Relaxed structures from a DFT study of NO adsorbed on Si0.5Ge0.5(100)-(2×1), with one H on each dimer atom

They can include metastable forms and reference structures, such as a clean host or a free molecule. Learned potentials proposed many of the starting structures, and made any amorphous part.

A slab (Ge28H24NOSi28, net moment 1 μB), relaxed in r2SCAN+rVV10 with the first 32 atoms held:
82
Lattice="11.0667 0 0 0 11.0667 0 0 0 28" pbc="T T F"
H 3.598 0.842 5.015
H 9.121 0.841 5.006
H 4.704 1.916 5.021
H 10.257 1.954 5.036
H 0.807 3.582 5.037
H 6.372 3.599 5.017
H 1.93 4.685 5.029
H 7.483 4.721 5.046
H 9.133 6.326 5.044
H 3.584 6.371 5
H 4.724 7.489 5.036
H 10.237 7.505 5.044
H 0.831 9.102 5.049
H 6.342 9.119 5.042
H 1.928 10.234 5.017
H 7.467 10.225 5.018
Ge 2.767 0 5.959
Ge 8.3 0 5.959
Si 0 2.767 5.959
Ge 5.533 2.767 5.959
Ge 2.767 5.533 5.959
Si 8.3 5.533 5.959
Si 0 8.3 5.959
Si 5.533 8.3 5.959
Si 1.383 1.383 7.343
Ge 6.917 1.383 7.343
Si 4.15 4.15 7.343
Ge 9.683 4.15 7.343
Si 1.383 6.917 7.343
Si 6.917 6.917 7.343
Ge 4.15 9.683 7.343
Ge 9.683 9.683 7.343
Si 2.725 2.807 8.674
Si 0.051 5.513 8.702
Ge 5.533 5.534 8.72
Ge 2.754 8.278 8.741
Si 8.258 8.303 8.689
Si 5.55 11.046 8.715
Ge 11.063 0.046 8.761
Ge 8.332 2.74 8.788
Ge 4.117 1.385 9.985
Ge 9.666 6.898 9.987
Si 1.371 4.13 10.133
Si 6.933 4.165 10.06
Si 1.397 9.702 10.056
Si 9.717 1.4 10.231
Ge 4.16 6.917 10.219
Ge 6.904 9.664 10.17
Ge 5.538 2.773 11.365
Si 8.28 5.543 11.359
Ge 11.053 8.326 11.362
Si 2.769 11.057 11.357
Si 0.042 2.768 11.579
Ge 2.73 5.492 11.616
Si 5.534 8.3 11.64
Ge 8.34 11.058 11.631
Si 1.458 1.289 12.821
Si 6.988 6.836 12.845
Si 4.08 9.771 12.836
Ge 6.831 1.434 12.932
Ge 9.636 4.237 12.85
Ge 1.285 6.984 12.935
Si 9.778 9.608 12.91
Ge 4.224 4.074 12.958
Si 4.998 0.449 14.108
Ge 3.262 2.167 14.147
Si 6.077 5.07 14.117
Si 10.516 6.053 14.135
Ge 8.794 7.784 14.119
Ge 2.258 8.887 14.125
Si 0.503 10.598 14.068
Ge 7.785 3.318 14.156
N 2.891 5.662 15.112
H 5.353 0.033 15.497
H 5.762 5.472 15.519
H 10.852 5.661 15.535
H 8.37 8.156 15.548
H 0.157 11.012 15.46
H 2.842 2.502 15.586
H 8.194 2.972 15.597
H 2.654 8.567 15.575
O 2.758 5.513 16.248

A slab (Ge28H24NOSi28, net moment 1 μB), relaxed in r2SCAN+rVV10 with the first 32 atoms held:
82
Lattice="11.0667 0 0 0 11.0667 0 0 0 28" pbc="T T F"
H 3.598 0.842 5.015
H 9.121 0.841 5.006
H 4.704 1.916 5.021
H 10.257 1.954 5.036
H 0.807 3.582 5.037
H 6.372 3.599 5.017
H 1.93 4.685 5.029
H 7.483 4.721 5.046
H 9.133 6.326 5.044
H 3.584 6.371 5
H 4.724 7.489 5.036
H 10.237 7.505 5.044
H 0.831 9.102 5.049
H 6.342 9.119 5.042
H 1.928 10.234 5.017
H 7.467 10.225 5.018
Ge 2.767 0 5.959
Ge 8.3 0 5.959
Si 0 2.767 5.959
Ge 5.533 2.767 5.959
Ge 2.767 5.533 5.959
Si 8.3 5.533 5.959
Si 0 8.3 5.959
Si 5.533 8.3 5.959
Si 1.383 1.383 7.343
Ge 6.917 1.383 7.343
Si 4.15 4.15 7.343
Ge 9.683 4.15 7.343
Si 1.383 6.917 7.343
Si 6.917 6.917 7.343
Ge 4.15 9.683 7.343
Ge 9.683 9.683 7.343
Si 2.725 2.806 8.675
Si 0.05 5.513 8.704
Ge 5.533 5.533 8.721
Ge 2.753 8.278 8.742
Si 8.259 8.303 8.688
Si 5.551 11.047 8.714
Ge 11.064 0.045 8.759
Ge 8.333 2.74 8.786
Ge 4.12 1.383 9.986
Ge 9.665 6.903 9.988
Si 1.364 4.124 10.134
Si 6.935 4.162 10.059
Si 1.393 9.702 10.057
Si 9.713 1.395 10.229
Ge 4.164 6.921 10.221
Ge 6.91 9.67 10.168
Ge 5.536 2.776 11.366
Si 8.28 5.544 11.356
Ge 11.048 8.33 11.368
Si 2.768 11.056 11.355
Si 0.032 2.759 11.581
Ge 2.727 5.491 11.607
Si 5.542 8.31 11.636
Ge 8.342 11.059 11.64
Si 1.456 1.283 12.822
Si 6.99 6.841 12.839
Si 4.084 9.774 12.832
Ge 6.829 1.435 12.946
Ge 4.22 4.077 12.943
Ge 9.629 4.235 12.85
Ge 1.284 6.982 12.921
Si 9.775 9.61 12.933
Si 4.984 0.458 14.111
Ge 3.252 2.18 14.143
Si 6.052 5.088 14.105
Si 10.526 6.043 14.132
Ge 8.8 7.771 14.124
Ge 2.277 8.863 14.115
Si 0.528 10.58 14.077
Ge 7.766 3.342 14.163
N 8.536 0.233 15.134
H 5.333 0.044 15.501
H 5.708 5.502 15.497
H 10.87 5.644 15.528
H 0.231 10.982 15.482
H 2.826 2.525 15.578
H 8.164 3.04 15.616
H 8.373 8.13 15.555
H 2.678 8.521 15.559
O 8.235 11.061 16.22

A slab (Ge28H24NOSi28, net moment 1 μB), relaxed in r2SCAN+rVV10 with the first 32 atoms held:
82
Lattice="11.0667 0 0 0 11.0667 0 0 0 28" pbc="T T F"
H 3.598 0.842 5.015
H 9.121 0.841 5.006
H 4.704 1.916 5.021
H 10.257 1.954 5.036
H 0.807 3.582 5.037
H 6.372 3.599 5.017
H 1.93 4.685 5.029
H 7.483 4.721 5.046
H 9.133 6.326 5.044
H 3.584 6.371 5
H 4.724 7.489 5.036
H 10.237 7.505 5.044
H 0.831 9.102 5.049
H 6.342 9.119 5.042
H 1.928 10.234 5.017
H 7.467 10.225 5.018
Ge 2.767 0 5.959
Ge 8.3 0 5.959
Si 0 2.767 5.959
Ge 5.533 2.767 5.959
Ge 2.767 5.533 5.959
Si 8.3 5.533 5.959
Si 0 8.3 5.959
Si 5.533 8.3 5.959
Si 1.383 1.383 7.343
Ge 6.917 1.383 7.343
Si 4.15 4.15 7.343
Ge 9.683 4.15 7.343
Si 1.383 6.917 7.343
Si 6.917 6.917 7.343
Ge 4.15 9.683 7.343
Ge 9.683 9.683 7.343
Si 2.725 2.806 8.675
Si 0.05 5.513 8.703
Ge 5.533 5.534 8.721
Ge 2.753 8.279 8.742
Si 8.258 8.303 8.688
Si 5.551 11.046 8.714
Ge 11.064 0.045 8.76
Ge 8.332 2.739 8.786
Ge 4.119 1.382 9.986
Ge 9.665 6.902 9.987
Si 1.366 4.126 10.134
Si 6.935 4.162 10.06
Si 1.393 9.702 10.058
Si 9.711 1.394 10.228
Ge 4.166 6.923 10.221
Ge 6.91 9.669 10.169
Ge 5.534 2.776 11.366
Si 8.28 5.544 11.355
Ge 11.047 8.329 11.367
Si 2.768 11.056 11.355
Si 0.033 2.76 11.576
Ge 2.73 5.495 11.607
Si 5.542 8.311 11.641
Ge 8.34 11.057 11.641
Si 1.455 1.286 12.818
Ge 9.632 4.235 12.845
Si 6.992 6.841 12.842
Si 4.084 9.779 12.838
Ge 6.83 1.437 12.947
Ge 4.224 4.081 12.943
Ge 1.29 6.988 12.921
Si 9.78 9.613 12.932
Si 4.978 0.467 14.116
Ge 3.247 2.189 14.138
Si 6.062 5.084 14.109
Si 10.536 6.039 14.126
Ge 8.808 7.764 14.125
Ge 2.272 8.874 14.121
Si 0.52 10.589 14.075
Ge 7.774 3.336 14.158
N 8.135 10.889 15.154
H 5.293 0.065 15.516
H 5.716 5.496 15.502
H 10.876 5.639 15.523
H 0.189 11.002 15.471
H 2.818 2.533 15.573
H 8.181 2.999 15.602
H 8.388 8.091 15.565
H 2.672 8.528 15.565
O 8.336 0.104 16.252

A slab (Ge28H24NOSi28, net moment 1 μB), relaxed in r2SCAN+rVV10 with the first 32 atoms held:
82
Lattice="11.0667 0 0 0 11.0667 0 0 0 28" pbc="T T F"
H 3.598 0.842 5.015
H 9.121 0.841 5.006
H 4.704 1.916 5.021
H 10.257 1.954 5.036
H 0.807 3.582 5.037
H 6.372 3.599 5.017
H 1.93 4.685 5.029
H 7.483 4.721 5.046
H 9.133 6.326 5.044
H 3.584 6.371 5
H 4.724 7.489 5.036
H 10.237 7.505 5.044
H 0.831 9.102 5.049
H 6.342 9.119 5.042
H 1.928 10.234 5.017
H 7.467 10.225 5.018
Ge 2.767 0 5.959
Ge 8.3 0 5.959
Si 0 2.767 5.959
Ge 5.533 2.767 5.959
Ge 2.767 5.533 5.959
Si 8.3 5.533 5.959
Si 0 8.3 5.959
Si 5.533 8.3 5.959
Si 1.383 1.383 7.343
Ge 6.917 1.383 7.343
Si 4.15 4.15 7.343
Ge 9.683 4.15 7.343
Si 1.383 6.917 7.343
Si 6.917 6.917 7.343
Ge 4.15 9.683 7.343
Ge 9.683 9.683 7.343
Si 2.725 2.806 8.674
Si 0.049 5.513 8.703
Ge 5.534 5.535 8.721
Ge 2.755 8.278 8.741
Si 8.257 8.302 8.688
Si 5.549 11.045 8.714
Ge 11.065 0.046 8.76
Ge 8.332 2.741 8.787
Ge 4.117 1.381 9.985
Ge 9.661 6.898 9.988
Si 1.37 4.13 10.133
Si 6.934 4.165 10.061
Si 1.397 9.702 10.056
Si 9.714 1.397 10.228
Ge 4.167 6.924 10.222
Ge 6.9 9.66 10.17
Ge 5.535 2.774 11.36
Si 8.278 5.544 11.364
Ge 11.053 8.324 11.358
Si 2.768 11.055 11.36
Si 0.038 2.766 11.573
Ge 2.734 5.497 11.612
Ge 8.336 11.053 11.629
Si 5.536 8.305 11.653
Si 1.456 1.293 12.817
Ge 9.638 4.236 12.847
Ge 6.828 1.433 12.924
Ge 4.229 4.078 12.941
Si 6.99 6.839 12.864
Ge 1.289 6.989 12.922
Si 9.778 9.607 12.904
Si 4.081 9.778 12.853
Si 4.991 0.471 14.112
Ge 3.254 2.187 14.14
Ge 7.79 3.308 14.149
Si 6.076 5.053 14.117
Si 10.533 6.047 14.13
Ge 8.813 7.781 14.122
Ge 2.244 8.887 14.124
Si 0.495 10.604 14.062
N 5.333 8.118 15.237
H 5.342 0.081 15.508
H 5.744 5.399 15.529
H 10.875 5.65 15.527
H 0.147 11.012 15.455
H 2.827 2.534 15.575
H 8.194 2.963 15.591
H 8.413 8.156 15.557
H 2.593 8.557 15.584
O 5.579 8.332 16.338

A slab (Ge28H24NOSi28, net moment 1 μB), relaxed in r2SCAN+rVV10 with the first 32 atoms held:
82
Lattice="11.0667 0 0 0 11.0667 0 0 0 28" pbc="T T F"
H 3.598 0.842 5.015
H 9.121 0.841 5.006
H 4.704 1.916 5.021
H 10.257 1.954 5.036
H 0.807 3.582 5.037
H 6.372 3.599 5.017
H 1.93 4.685 5.029
H 7.483 4.721 5.046
H 9.133 6.326 5.044
H 3.584 6.371 5
H 4.724 7.489 5.036
H 10.237 7.505 5.044
H 0.831 9.102 5.049
H 6.342 9.119 5.042
H 1.928 10.234 5.017
H 7.467 10.225 5.018
Ge 2.767 0 5.959
Ge 8.3 0 5.959
Si 0 2.767 5.959
Ge 5.533 2.767 5.959
Ge 2.767 5.533 5.959
Si 8.3 5.533 5.959
Si 0 8.3 5.959
Si 5.533 8.3 5.959
Si 1.383 1.383 7.343
Ge 6.917 1.383 7.343
Si 4.15 4.15 7.343
Ge 9.683 4.15 7.343
Si 1.383 6.917 7.343
Si 6.917 6.917 7.343
Ge 4.15 9.683 7.343
Ge 9.683 9.683 7.343
Si 2.725 2.807 8.674
Si 0.051 5.513 8.702
Ge 5.533 5.534 8.72
Ge 2.754 8.278 8.741
Si 8.258 8.303 8.689
Si 5.55 11.047 8.715
Ge 11.064 0.045 8.76
Ge 8.332 2.74 8.787
Ge 4.117 1.385 9.986
Ge 9.666 6.899 9.987
Si 1.371 4.131 10.134
Si 6.933 4.164 10.06
Si 1.396 9.701 10.056
Si 9.716 1.399 10.23
Ge 4.16 6.917 10.22
Ge 6.903 9.663 10.17
Ge 5.536 2.775 11.366
Si 8.28 5.543 11.357
Ge 11.053 8.325 11.363
Si 2.768 11.056 11.355
Si 0.04 2.768 11.577
Ge 2.73 5.492 11.618
Si 5.533 8.301 11.642
Ge 8.339 11.057 11.63
Si 1.458 1.29 12.818
Ge 9.635 4.237 12.848
Si 6.987 6.835 12.845
Si 4.078 9.772 12.838
Ge 6.829 1.433 12.93
Ge 1.285 6.984 12.939
Si 9.777 9.608 12.909
Ge 4.223 4.075 12.96
Si 4.995 0.451 14.11
Ge 3.259 2.169 14.146
Si 6.08 5.066 14.117
Si 10.515 6.052 14.135
Ge 8.793 7.784 14.12
Ge 2.255 8.89 14.127
Si 0.5 10.601 14.066
Ge 7.787 3.313 14.153
N 2.936 5.715 15.142
H 5.349 0.036 15.499
H 5.772 5.467 15.52
H 10.851 5.656 15.534
H 8.368 8.157 15.548
H 0.155 11.015 15.459
H 2.833 2.51 15.582
H 8.197 2.971 15.595
H 2.647 8.58 15.58
O 2.74 5.495 16.256
